Relaxed crystal structures

SrYPd2 (Pmmn), relaxed in r2SCAN:
{"group": "Pmmn", "origin": 2, "cell": {"a": 3.956, "b": 4.474, "c": 11.266}, "sites": [["Y", "2a", 0.25, 0.25, 0.104], ["Pd", "2a", 0.25, 0.25, 0.8521], ["Pd", "2b", 0.25, 0.75, 0.7], ["Sr", "2b", 0.25, 0.75, 0.3795]]}

BaYPd2 (Pmmn), relaxed in r2SCAN:
{"group": "Pmmn", "origin": 2, "cell": {"a": 4.016, "b": 4.494, "c": 11.972}, "sites": [["Y", "2a", 0.25, 0.25, 0.0961], ["Pd", "2a", 0.25, 0.25, 0.862], ["Pd", "2b", 0.25, 0.75, 0.7213], ["Ba", "2b", 0.25, 0.75, 0.3679]]}

Ba2LaYPd4 (Pmm2), relaxed in r2SCAN:
{"group": "Pmm2", "cell": {"a": 4.097, "b": 4.576, "c": 11.814}, "sites": [["Y", "1a", 0, 0, 0.094], ["La", "1d", 0.5, 0.5, 0.8911], ["Pd", "1a", 0, 0, 0.8487], ["Pd", "1d", 0.5, 0.5, 0.1313], ["Pd", "1c", 0.5, 0, 0.2729], ["Pd", "1b", 0, 0.5, 0.6977], ["Ba", "1b", 0, 0.5, 0.3609], ["Ba", "1c", 0.5, 0, 0.6143]]}

Ba2SrYPd4 (Pmm2), relaxed in r2SCAN:
{"group": "Pmm2", "cell": {"a": 4.135, "b": 4.582, "c": 11.709}, "sites": [["Y", "1a", 0, 0, 0.094], ["Sr", "1d", 0.5, 0.5, 0.8889], ["Pd", "1a", 0, 0, 0.8437], ["Pd", "1d", 0.5, 0.5, 0.145], ["Pd", "1c", 0.5, 0, 0.2763], ["Pd", "1b", 0, 0.5, 0.6822], ["Ba", "1b", 0, 0.5, 0.3679], ["Ba", "1c", 0.5, 0, 0.6172]]}

BaSrY2Pd4 (Pmm2), relaxed in r2SCAN:
{"group": "Pmm2", "cell": {"a": 3.981, "b": 4.483, "c": 11.634}, "sites": [["Y", "1a", 0, 0, 0.1], ["Y", "1d", 0.5, 0.5, 0.8995], ["Pd", "1a", 0, 0, 0.8566], ["Pd", "1d", 0.5, 0.5, 0.1421], ["Pd", "1c", 0.5, 0, 0.2892], ["Pd", "1b", 0, 0.5, 0.7102], ["Ba", "1b", 0, 0.5, 0.3821], ["Sr", "1c", 0.5, 0, 0.6353]]}

Ba2Y2Pd3Au (Pmm2), relaxed in r2SCAN:
{"group": "Pmm2", "cell": {"a": 4.037, "b": 4.525, "c": 12.032}, "sites": [["Y", "1a", 0, 0, 0.096], ["Y", "1d", 0.5, 0.5, 0.8982], ["Pd", "1a", 0, 0, 0.8632], ["Au", "1d", 0.5, 0.5, 0.1408], ["Pd", "1c", 0.5, 0, 0.2808], ["Pd", "1b", 0, 0.5, 0.7217], ["Ba", "1b", 0, 0.5, 0.3724], ["Ba", "1c", 0.5, 0, 0.6326]]}

Ba2Y2Pd3Pt (Pmm2), relaxed in r2SCAN:
{"group": "Pmm2", "cell": {"a": 4.027, "b": 4.413, "c": 12.08}, "sites": [["Y", "1a", 0, 0, 0.096], ["Y", "1d", 0.5, 0.5, 0.9065], ["Pd", "1a", 0, 0, 0.861], ["Pt", "1d", 0.5, 0.5, 0.1366], ["Pd", "1c", 0.5, 0, 0.2811], ["Pd", "1b", 0, 0.5, 0.7207], ["Ba", "1b", 0, 0.5, 0.3678], ["Ba", "1c", 0.5, 0, 0.6316]]}

Sr2Y2RhPd3 (Pmm2), relaxed in r2SCAN:
{"group": "Pmm2", "cell": {"a": 3.964, "b": 4.397, "c": 11.221}, "sites": [["Y", "1a", 0, 0, 0.104], ["Y", "1d", 0.5, 0.5, 0.9053], ["Pd", "1a", 0, 0, 0.8481], ["Rh", "1d", 0.5, 0.5, 0.1443], ["Pd", "1c", 0.5, 0, 0.3017], ["Pd", "1b", 0, 0.5, 0.699], ["Sr", "1b", 0, 0.5, 0.3774], ["Sr", "1c", 0.5, 0, 0.6194]]}
